Relaxed structures: Fd-3m Mg2GeO4(111) on Fdd2 TiP2S6(100)

4 cells of Mg2GeO4(111) on 1 of TiP2S6(100), with [1-10] along [010]; the film is strained by +4.6% and −4.8% in the plane and +0.2% along its normal. The learned potential PET-MAD placed the film on the substrate, for up to three pairs of terminations. DFT then relaxed up to 6 Å on each side of the interface, with the rest of the substrate held and the rest of the film rigid, and the same atoms of each slab alone.

The strained slab of Fd-3m Mg2GeO4(111) alone (32 Ge, 64 Mg and 128 O atoms), relaxed in r2SCAN+rVV10:
224
Lattice="11.07 0 0 -5.535 10.5319 0 0 0 32" pbc="T T F"
Mg -3.554 8.004 7.111
Mg 1.981 8.004 7.111
Mg -1.129 2.483 7.168
Mg 4.406 2.482 7.168
O 2.774 1.408 7.449
O 8.309 1.408 7.449
O -2.033 4.196 7.377
O 3.502 4.196 7.376
Mg 1.865 5.198 7.418
Mg 7.4 5.197 7.418
O 0.3 6.53 7.431
O 5.835 6.53 7.431
O -2.067 9.231 7.549
O 3.468 9.231 7.549
O -4.617 9.485 7.541
O 0.918 9.485 7.541
O 0.476 3.923 7.551
O 6.011 3.922 7.551
O -2.523 6.622 7.983
O 3.012 6.622 7.983
O 0.114 1.398 8.055
O 5.649 1.398 8.055
Ge -0.718 5.21 8.136
Ge 4.817 5.21 8.136
Ge -3.233 10.398 8.166
Ge 2.302 10.398 8.165
Mg 1.726 2.665 8.477
Mg 7.262 2.665 8.477
Mg -0.524 8.718 8.615
Mg 5.011 8.718 8.616
Ge -0.463 1.454 9.689
Ge 5.073 1.454 9.689
Ge -3.096 6.834 9.696
Ge 2.439 6.834 9.696
O -0.591 5.191 9.926
O 4.944 5.191 9.926
O 3.641 2.451 9.98
O 9.175 2.451 9.98
O 2.212 5.117 10.002
O 7.747 5.117 10.002
O 0.98 7.769 9.99
O 6.515 7.769 9.99
O -3.259 10.457 9.985
O 2.276 10.457 9.984
O -1.745 7.838 10.147
O 3.79 7.838 10.146
O -0.503 10.277 10.089
O 5.032 10.277 10.089
O 0.875 2.494 10.247
O 6.41 2.494 10.248
Mg -1.888 4.186 11.14
Mg 3.647 4.186 11.14
Mg 0.896 4.243 11.215
Mg 6.431 4.243 11.215
Mg -0.425 6.902 11.239
Mg 5.11 6.902 11.239
Mg -4.608 9.487 11.207
Mg 0.927 9.487 11.207
Mg 2.304 1.628 11.268
Mg 7.839 1.628 11.268
Mg -1.858 9.513 11.259
Mg 3.677 9.513 11.259
O 0.907 0.716 12.418
O 6.442 0.716 12.418
O 3.672 0.752 12.419
O 9.207 0.752 12.419
O 2.302 3.36 12.433
O 7.837 3.36 12.433
O -1.86 5.982 12.418
O 0.905 6.018 12.419
O 3.675 5.982 12.418
O 6.44 6.018 12.419
O -0.466 8.625 12.433
O 5.069 8.625 12.433
O -0.448 3.361 12.468
O 5.087 3.361 12.468
O -3.215 8.627 12.468
O 2.32 8.627 12.468
Ge -0.466 1.656 13.033
Ge 5.069 1.656 13.033
Ge -3.234 6.922 13.033
Ge 2.301 6.922 13.033
Mg -0.467 5.142 13.625
Mg 5.068 5.142 13.625
Mg -3.234 10.408 13.625
Mg 2.301 10.408 13.625
Ge 2.3 3.363 14.216
Ge 7.835 3.363 14.216
Ge -0.468 8.629 14.216
Ge 5.067 8.629 14.216
O -0.469 1.659 14.816
O 2.281 1.657 14.782
O 5.066 1.659 14.816
O 7.816 1.657 14.782
O -1.84 4.268 14.83
O 0.925 4.301 14.832
O 3.695 4.268 14.83
O 6.46 4.301 14.832
O -3.237 6.925 14.816
O -0.487 6.923 14.782
O 2.299 6.925 14.816
O 5.048 6.923 14.782
O -4.607 9.534 14.83
O 0.928 9.534 14.83
O -1.842 9.567 14.832
O 3.693 9.567 14.832
Mg 0.917 0.753 16.005
Mg 3.685 0.754 16.004
Mg 6.452 0.753 16.005
Mg 9.22 0.754 16.004
Mg -0.467 3.387 16.005
Mg 5.068 3.387 16.005
Mg -1.851 6.019 16.005
Mg 0.918 6.02 16.004
Mg 3.684 6.019 16.005
Mg 6.453 6.02 16.004
Mg -3.235 8.653 16.005
Mg 2.3 8.653 16.005
O 0.905 2.507 17.177
O 3.675 2.472 17.175
O 6.44 2.507 17.177
O 9.21 2.472 17.175
O -0.466 5.115 17.191
O 2.32 5.116 17.226
O 5.069 5.115 17.191
O 7.855 5.116 17.226
O 0.907 7.737 17.175
O 6.442 7.737 17.175
O -1.863 7.773 17.177
O 3.672 7.773 17.177
O -3.233 10.381 17.191
O -0.448 10.382 17.226
O 2.302 10.381 17.191
O 5.087 10.382 17.226
Ge 2.301 3.411 17.791
Ge 7.836 3.411 17.791
Ge -0.466 8.677 17.791
Ge 5.069 8.677 17.791
Mg -0.467 1.632 18.383
Mg 5.068 1.632 18.383
Mg -3.234 6.897 18.383
Mg 2.301 6.897 18.383
Ge -0.468 5.118 18.974
Ge 5.067 5.118 18.974
Ge -3.235 10.384 18.974
Ge 2.3 10.384 18.974
O -0.487 3.412 19.54
O 5.048 3.412 19.54
O -3.254 8.678 19.54
O 2.281 8.678 19.54
O 0.925 0.791 19.59
O 3.695 0.757 19.588
O 6.46 0.791 19.59
O 9.23 0.757 19.588
O 2.298 3.414 19.574
O 7.833 3.414 19.574
O 0.928 6.023 19.588
O 6.463 6.023 19.588
O -1.842 6.057 19.59
O 3.693 6.057 19.59
O -0.469 8.68 19.574
O 5.066 8.68 19.574
Mg 0.897 2.543 20.75
Mg 6.432 2.543 20.75
Mg -0.451 10.418 20.739
Mg 5.085 10.418 20.739
Mg 3.687 2.551 20.81
Mg 9.222 2.551 20.81
Mg 2.358 5.145 20.783
Mg 7.893 5.145 20.783
Mg -1.868 7.804 20.787
Mg 3.667 7.804 20.787
Mg 0.882 7.849 20.875
Mg 6.417 7.849 20.875
O -1.886 9.546 21.747
O 3.649 9.546 21.747
O 2.251 1.757 21.913
O 7.786 1.757 21.913
O 1.021 4.21 21.861
O 6.556 4.21 21.861
O -0.503 1.582 22.02
O 5.032 1.582 22.02
O -1.783 4.28 22.03
O 3.752 4.28 22.03
O -0.537 6.929 21.97
O 4.997 6.929 21.97
O -4.663 9.591 22.017
O 0.872 9.591 22.017
O -3.348 6.85 22.099
O 2.187 6.85 22.099
Ge 2.308 0.045 22.312
Ge 7.843 0.045 22.312
Ge -0.323 5.227 22.326
Ge 5.212 5.227 22.326
Mg 2.203 3.285 23.384
Mg 7.738 3.285 23.384
Mg -1.001 9.351 23.504
Mg 4.534 9.351 23.504
Ge -0.496 1.638 23.845
Ge 5.039 1.638 23.845
O 2.898 0.104 23.935
O 8.433 0.104 23.935
Ge -3.429 6.845 23.89
Ge 2.106 6.845 23.89
O 0.232 5.441 24.032
O 5.767 5.441 24.032
O 0.019 0.101 24.543
O 5.554 0.101 24.543
O 3.65 2.548 24.462
O 9.185 2.548 24.462
O 0.652 2.824 24.451
O 6.187 2.824 24.451
O -2.236 8.124 24.474
O 3.298 8.124 24.474
O -2.439 5.531 24.633
O 3.096 5.531 24.633
Mg -0.854 6.857 24.735
Mg 4.681 6.857 24.735
O 0.788 7.862 24.651
O 6.323 7.862 24.651
Mg -0.849 4.058 24.874
Mg 4.686 4.058 24.874
Mg -3.864 9.585 24.879
Mg 1.671 9.585 24.879

The interface (32 Ge, 64 Mg, 128 O, 20 P, 60 S and 10 Ti atoms), relaxed in r2SCAN+rVV10:
314
Lattice="11.07 0 0 -5.535 10.5319 0 0 0 53.76" pbc="T T F"
S 7.407 0.259 6.702
S 8.138 3.623 6.976
P 7.427 1.815 7.801
S 5.141 5.648 8.235
S 5.674 8.954 8.585
S -0.288 1.654 8.719
S 5.776 2.41 8.852
Ti 7.094 4.406 8.86
P 5.964 7.119 9.346
P 8.917 1.783 9.489
S -3.229 6.522 9.804
S 2.419 0.289 10.287
Ti 11.048 0.005 10.472
S 8.623 3.552 10.491
S 2.538 3.619 10.598
S 8.647 0.176 10.682
S 2.896 7.027 10.689
P 4.831 7.132 11.261
P 2.087 1.854 11.501
S 0.334 5.537 12.25
S 5.469 8.806 12.199
S 0.234 1.638 12.274
Ti 2.753 5.269 12.377
S 5.201 5.484 12.355
S 5.335 1.664 12.503
S 0.223 8.876 12.527
P 3.464 1.858 13.236
P 0.696 7.123 13.442
S 7.962 0.273 14.17
S 3.02 3.612 14.152
S 2.557 6.91 14.194
Ti 5.535 0.005 14.293
S 3.108 0.273 14.417
S 8.05 3.612 14.435
S -2.557 6.91 14.392
P -0.696 7.123 15.145
P 7.606 1.858 15.35
S 5.745 1.644 16.103
S 5.875 5.539 16.078
S -0.253 8.878 16.06
Ti -2.768 5.271 16.202
S -0.21 1.644 16.301
S -0.34 5.539 16.326
S 5.788 8.878 16.343
P 8.999 1.858 17.053
P 6.231 7.123 17.259
S 2.427 0.273 17.986
S 8.555 3.612 17.969
S -2.978 6.91 18.011
Ti 0 0.005 18.11
S 8.643 0.273 18.234
S 2.978 6.91 18.209
S 2.515 3.612 18.251
P 4.839 7.123 18.962
P 2.071 1.858 19.167
S 0.21 1.644 19.92
S 0.34 5.539 19.895
S 5.282 8.878 19.877
Ti 2.768 5.271 20.018
S 5.325 1.644 20.117
S 5.195 5.539 20.142
S 0.253 8.878 20.16
P 3.464 1.858 20.87
P 0.705 7.121 21.091
S 8.006 0.347 21.828
S 3.014 3.619 21.783
S 2.574 6.906 21.828
Ti 5.562 0.032 21.923
S 8.119 3.711 22.042
S -2.538 7.055 22.037
S 3.136 0.282 22.085
P -0.677 7.183 22.823
P 7.607 1.973 22.939
S 5.844 5.845 23.431
S 5.708 1.792 23.616
S -0.158 8.933 23.712
Ti 8.207 5.413 23.799
S -0.454 5.627 24.086
S 5.644 9.108 24.394
S -0.37 1.694 24.781
P 8.69 1.972 24.879
P 6.04 7.179 24.933
S 3.094 5.427 25.473
S -3.145 6.957 25.619
S 7.94 0.286 25.742
S 8.129 3.749 25.667
Ti 4.634 10.339 26.19
P 4.373 6.539 26.346
S 3.582 8.285 27.139
S 5.558 5.503 27.85
O 10.676 0.413 27.878
O 3.15 3.418 28.024
O 0.313 8.605 27.964
O -4.237 8.384 28.117
O 5.588 1.677 28.194
O -0.657 3.342 28.216
O -2.241 5.95 28.245
O 3.038 0.592 28.412
O 0.379 5.72 28.361
O 8.227 1.352 28.506
Ge 3.997 2.138 28.741
Mg -0.723 10.043 28.716
Ge 9.93 1.781 28.82
Ge -3.526 6.983 28.772
Mg 1.6 4.105 28.914
Mg 6.944 3.006 29.004
Mg 5.1 8.962 29.018
Ge 0.455 7.339 29.1
Ge -1.053 4.869 29.294
Ge 2.054 0.266 29.923
Ge 4.578 5.532 29.934
Ge 7.547 0.374 29.957
O 8.595 4.237 30.2
O -0.865 7.338 30.301
O 4.641 7.278 30.293
O 3.367 9.817 30.279
O 0.542 10.032 30.321
O 1.75 1.962 30.352
O 5.926 4.474 30.387
O 3.089 4.742 30.363
O 1.712 7.27 30.411
O -4.935 9.883 30.402
O 4.416 2.023 30.526
O 0.306 4.433 30.478
O -3.685 7.061 30.521
O -2.174 9.777 30.492
O 10.083 1.785 30.554
O 7.243 1.949 30.673
Mg -2.253 8.063 31.544
Mg 3.177 8.11 31.479
Mg 4.621 0.225 31.637
Mg 0.4 2.799 31.613
Mg 3.088 2.892 31.636
Mg 7.412 5.338 31.554
Mg 1.661 5.497 31.561
Mg 6.004 8.044 31.648
Mg 10.195 0.11 31.655
Mg 8.695 2.805 31.664
Mg 5.869 2.857 31.697
Mg 0.407 8.15 31.678
O 3.177 6.356 32.743
O 8.743 1.017 32.802
O 0.443 1.05 32.822
O 3.173 1.073 32.799
O 1.751 3.741 32.824
O 7.315 3.712 32.834
O -2.338 6.303 32.763
O 5.951 6.29 32.761
O 0.392 6.362 32.823
O 4.591 8.938 32.803
O -3.701 8.953 32.842
O -0.947 9.002 32.834
O 1.83 9.004 32.806
O 5.951 1.072 32.853
O -1.001 3.688 32.865
O 4.503 3.739 32.86
Ge 1.824 0.119 33.418
Ge 7.342 0.147 33.425
Ge -0.967 5.393 33.406
Ge 4.541 5.434 33.412
Mg -0.965 1.889 34.005
Mg 4.57 1.889 34.005
Mg -3.733 7.154 34.005
Mg 1.802 7.154 34.005
Ge 1.803 3.668 34.596
Ge 7.338 3.668 34.596
Ge -0.964 8.934 34.596
Ge 4.571 8.934 34.596
O 1.805 0.106 35.196
O 4.59 0.108 35.161
O 7.34 0.106 35.196
O 10.125 0.108 35.161
O 3.178 2.729 35.211
O 8.713 2.729 35.211
O 0.408 2.763 35.21
O 5.943 2.763 35.21
O -0.963 5.372 35.196
O 1.822 5.374 35.161
O 4.572 5.372 35.196
O 7.357 5.374 35.161
O -2.36 8.029 35.21
O 0.41 7.995 35.211
O 3.175 8.029 35.21
O 5.945 7.995 35.211
Mg 0.419 1.011 36.384
Mg 3.185 1.011 36.384
Mg 5.954 1.011 36.384
Mg 8.72 1.011 36.384
Mg -0.965 3.644 36.384
Mg 4.57 3.644 36.384
Mg -2.349 6.277 36.384
Mg 0.418 6.277 36.384
Mg 3.186 6.277 36.384
Mg 5.953 6.277 36.384
Mg -3.732 8.909 36.384
Mg 1.803 8.909 36.384
O -0.966 1.916 37.571
O 1.783 1.914 37.605
O 4.569 1.916 37.571
O 7.319 1.914 37.605
O -2.337 4.524 37.557
O 3.198 4.524 37.557
O 0.428 4.559 37.555
O 5.963 4.559 37.555
O -3.733 7.182 37.571
O -0.984 7.18 37.605
O 1.801 7.182 37.571
O 4.551 7.18 37.605
O -5.104 9.79 37.557
O -2.339 9.825 37.555
O 0.431 9.79 37.557
O 3.196 9.825 37.555
Ge 1.802 3.62 38.171
Ge 7.337 3.62 38.171
Ge -0.966 8.886 38.171
Ge 4.569 8.886 38.171
Mg 1.802 0.133 38.763
Mg 7.337 0.133 38.763
Mg -0.965 5.399 38.763
Mg 4.57 5.399 38.763
Ge -0.964 1.913 39.354
Ge 4.571 1.913 39.354
Ge -3.732 7.179 39.354
Ge 1.803 7.179 39.354
O -0.945 3.619 39.919
O 4.59 3.619 39.919
O -3.713 8.884 39.919
O 1.822 8.884 39.919
O 0.41 0.974 39.969
O 3.175 1.008 39.968
O 5.945 0.974 39.969
O 8.71 1.008 39.968
O 1.805 3.616 39.954
O 7.34 3.616 39.954
O -2.357 6.24 39.969
O 3.178 6.24 39.969
O 0.408 6.274 39.968
O 5.943 6.274 39.968
O -0.963 8.882 39.954
O 4.572 8.882 39.954
Mg 1.803 1.888 41.142
Mg 7.338 1.888 41.142
Mg -2.349 4.522 41.142
Mg 0.419 4.522 41.142
Mg 3.185 4.522 41.142
Mg 5.954 4.522 41.142
Mg -0.965 7.154 41.142
Mg 4.57 7.154 41.142
Mg -5.117 9.787 41.142
Mg -2.349 9.788 41.142
Mg 0.418 9.787 41.142
Mg 3.186 9.788 41.142
O 4.568 0.121 42.312
O 10.103 0.121 42.312
O 0.433 2.771 42.281
O 3.176 2.774 42.28
O 5.967 2.771 42.281
O 8.711 2.774 42.28
O -0.965 5.416 42.272
O 4.57 5.416 42.272
O 1.803 0.141 42.361
O 7.338 0.141 42.361
O 1.801 5.43 42.408
O 7.336 5.43 42.408
O -2.348 8.038 42.393
O 0.422 8.041 42.393
O 3.187 8.038 42.393
O 5.957 8.041 42.393
Ge -0.964 1.85 42.891
Ge 4.571 1.85 42.891
Ge -3.732 7.099 42.973
Ge 1.804 7.099 42.973
Mg -0.964 9.033 43.526
Mg 4.571 9.033 43.526
Mg 1.805 3.445 43.612
Mg 7.34 3.445 43.612
Ge -0.963 5.296 44.039
Ge 4.572 5.296 44.039
Ge 1.805 0.136 44.148
Ge 7.34 0.136 44.148
O 4.571 1.788 44.6
O 10.106 1.788 44.6
O -2.312 4.417 44.689
O 0.385 4.415 44.69
O 3.223 4.417 44.689
O 5.92 4.415 44.69
O -0.962 6.962 44.676
O 4.573 6.962 44.676
O 1.804 1.745 44.831
O 7.339 1.745 44.831
O -5.087 9.733 44.799
O -2.374 9.733 44.799
O 0.448 9.733 44.799
O 3.161 9.733 44.799
O 1.805 7.026 44.883
O 7.34 7.026 44.883
Mg -2.266 7.998 45.748
Mg 0.34 7.997 45.748
Mg 3.269 7.998 45.748
Mg 5.875 7.997 45.748
Mg 1.805 5.143 45.783
Mg 7.34 5.143 45.783
Mg 0.391 2.609 46.115
Mg 3.212 2.599 46.123
Mg 5.926 2.609 46.115
Mg 8.747 2.599 46.123
Mg 4.577 0.004 46.181
Mg 10.113 0.004 46.181
O 1.804 3.659 46.886
O 7.339 3.659 46.886
O -0.962 8.684 46.904
O 4.573 8.684 46.904
O 4.574 1.663 47.07
O 10.11 1.663 47.07

The strained slab of Fd-3m Mg2GeO4(111) alone (32 Ge, 64 Mg and 128 O atoms), relaxed in r2SCAN+rVV10:
224
Lattice="11.07 0 0 -5.535 10.5319 0 0 0 33.6" pbc="T T F"
O 0.393 8.571 7.195
O 2.847 2.666 7.348
O 5.472 1.312 7.365
O -3.829 8.157 7.467
O -0.652 3.193 7.631
O 8.53 0.914 7.677
O -2.497 5.539 7.718
O 0.246 5.665 7.68
O 0.37 0.457 7.764
O 5.194 4.232 7.757
Mg -0.638 10.071 7.87
Ge 4.42 2.521 7.978
Ge 10.083 1.558 8.211
Mg 5.554 8.732 8.244
Mg 1.604 3.717 8.34
Ge 0.424 7.297 8.299
Ge -2.851 7.133 8.41
Mg 7.185 3.909 8.514
Ge -1.008 4.68 8.652
Ge 1.635 0.396 9.131
Ge 7.541 0.43 9.147
Ge 4.65 5.316 9.152
O -1.198 7.536 9.246
O -2.29 10.232 9.151
O 4.655 7.12 9.288
O 3.074 4.678 9.605
O 0.494 10.082 9.596
O 7.293 2.103 9.704
O 1.513 7.274 9.725
O 1.692 2.03 9.752
O 4.511 2.222 9.79
O 8.732 4.328 9.808
O 0.357 4.394 9.821
O 3.213 9.818 9.768
O -4.974 9.71 9.911
O 10.078 1.75 9.959
O 6.031 4.667 10.013
O -3.612 7.118 10.009
Mg 4.531 0.397 10.707
Mg 3.183 8.056 10.711
Mg 3.11 2.934 10.939
Mg 1.665 5.493 10.856
Mg 0.479 8.424 10.944
Mg 10.115 0.058 11.032
Mg 0.381 2.799 11.023
Mg 8.691 2.754 11.01
Mg 5.938 2.892 11
Mg 6.007 8.033 11.024
Mg 7.464 5.398 11.07
Mg -2.25 8.037 11.081
O 3.185 6.354 12.013
O 3.178 1.075 12.068
O 5.945 1.085 12.095
O 0.387 6.39 12.109
O 4.576 8.895 12.145
O -0.946 9.055 12.121
O 0.427 1.03 12.171
O 8.714 1.047 12.158
O -0.983 3.685 12.237
O 4.519 3.744 12.202
O 7.345 3.696 12.186
O 1.767 3.753 12.165
O -2.286 6.339 12.185
O 5.952 6.344 12.165
O -3.658 8.971 12.203
O 1.843 9.009 12.179
Ge 4.543 5.439 12.742
Ge 1.833 0.143 12.753
Ge 7.316 0.164 12.754
Ge -0.914 5.386 12.759
Mg -0.962 1.896 13.341
Mg 4.573 1.896 13.341
Mg -3.73 7.162 13.341
Mg 1.805 7.162 13.341
Ge 1.806 3.675 13.932
Ge 7.341 3.675 13.932
Ge -0.961 8.941 13.932
Ge 4.574 8.941 13.932
O 1.808 0.113 14.532
O 4.593 0.115 14.497
O 7.343 0.113 14.532
O 10.128 0.115 14.497
O 3.181 2.737 14.547
O 8.716 2.737 14.547
O 0.411 2.77 14.546
O 5.946 2.77 14.546
O -0.96 5.379 14.532
O 1.825 5.381 14.497
O 4.575 5.379 14.532
O 7.36 5.381 14.497
O -2.357 8.036 14.546
O 0.413 8.003 14.547
O 3.178 8.036 14.546
O 5.948 8.003 14.547
Mg 0.422 1.019 15.72
Mg 3.188 1.018 15.719
Mg 5.957 1.019 15.72
Mg 8.723 1.018 15.719
Mg -0.962 3.651 15.72
Mg 4.573 3.651 15.72
Mg -2.346 6.285 15.72
Mg 0.421 6.284 15.719
Mg 3.189 6.285 15.72
Mg 5.956 6.284 15.719
Mg -3.729 8.917 15.72
Mg 1.806 8.917 15.72
O -0.963 1.923 16.906
O 1.786 1.922 16.941
O 4.572 1.923 16.906
O 7.322 1.922 16.941
O -2.334 4.531 16.892
O 3.201 4.531 16.892
O 0.431 4.567 16.891
O 5.966 4.567 16.891
O -3.731 7.189 16.906
O -0.981 7.188 16.941
O 1.804 7.189 16.906
O 4.554 7.188 16.941
O -5.101 9.797 16.892
O -2.336 9.832 16.891
O 0.434 9.797 16.892
O 3.199 9.832 16.891
Ge 1.805 3.627 17.506
Ge 7.34 3.627 17.506
Ge -0.963 8.893 17.506
Ge 4.572 8.893 17.506
Mg 1.805 0.141 18.099
Mg 7.34 0.141 18.099
Mg -0.962 5.406 18.099
Mg 4.573 5.406 18.099
Ge -0.961 1.92 18.689
Ge 4.574 1.92 18.689
Ge -3.729 7.186 18.689
Ge 1.806 7.186 18.689
O 0.413 0.981 19.305
O 3.179 1.015 19.303
O 5.948 0.981 19.305
O 8.713 1.015 19.303
O -0.942 3.626 19.255
O 1.808 3.624 19.29
O 4.593 3.626 19.255
O 7.343 3.624 19.29
O -2.354 6.247 19.305
O 3.181 6.247 19.305
O 0.411 6.281 19.303
O 5.946 6.281 19.303
O -3.71 8.892 19.255
O -0.96 8.89 19.29
O 1.825 8.892 19.255
O 4.575 8.89 19.29
Mg 1.806 1.896 20.478
Mg 7.341 1.896 20.478
Mg -2.346 4.529 20.477
Mg 0.422 4.529 20.478
Mg 3.188 4.529 20.477
Mg 5.957 4.529 20.478
Mg -0.962 7.162 20.478
Mg 4.573 7.162 20.478
Mg -5.114 9.795 20.477
Mg -2.346 9.795 20.478
Mg 0.421 9.795 20.477
Mg 3.189 9.795 20.478
O 4.571 0.129 21.648
O 10.106 0.129 21.648
O 0.435 2.778 21.616
O 3.179 2.781 21.616
O 5.971 2.778 21.616
O 8.714 2.781 21.616
O -0.962 5.423 21.608
O 4.573 5.423 21.608
O 1.806 0.148 21.697
O 7.341 0.148 21.697
O 1.804 5.437 21.743
O 7.339 5.437 21.743
O -2.345 8.045 21.729
O 0.425 8.049 21.729
O 3.19 8.045 21.729
O 5.96 8.049 21.729
Ge -0.961 1.857 22.226
Ge 4.574 1.857 22.226
Ge -3.728 7.106 22.309
Ge 1.807 7.106 22.309
Mg 1.808 3.453 22.948
Mg 7.343 3.453 22.948
Mg -0.961 9.04 22.861
Mg 4.574 9.04 22.861
Ge -0.96 5.303 23.375
Ge 4.575 5.303 23.375
Ge 1.808 0.144 23.484
Ge 7.343 0.144 23.484
O 4.574 1.795 23.935
O 10.109 1.795 23.935
O -2.309 4.424 24.025
O 0.388 4.423 24.026
O 3.226 4.424 24.025
O 5.923 4.423 24.026
O -0.959 6.969 24.011
O 4.576 6.969 24.011
O -5.084 9.741 24.135
O -2.371 9.741 24.134
O 0.451 9.741 24.135
O 3.164 9.741 24.134
O 1.807 1.752 24.167
O 7.342 1.752 24.167
O 1.808 7.033 24.218
O 7.343 7.033 24.218
Mg 1.808 5.151 25.119
Mg 7.343 5.151 25.119
Mg -2.263 8.005 25.084
Mg 0.343 8.004 25.084
Mg 3.272 8.005 25.084
Mg 5.878 8.004 25.084
Mg 4.58 0.011 25.517
Mg 10.116 0.011 25.517
Mg 0.394 2.616 25.451
Mg 3.215 2.607 25.459
Mg 5.929 2.616 25.451
Mg 8.75 2.607 25.459
O 1.807 3.666 26.222
O 7.342 3.666 26.222
O -0.959 8.692 26.239
O 4.576 8.692 26.239
O 4.577 1.671 26.405
O 10.113 1.671 26.405
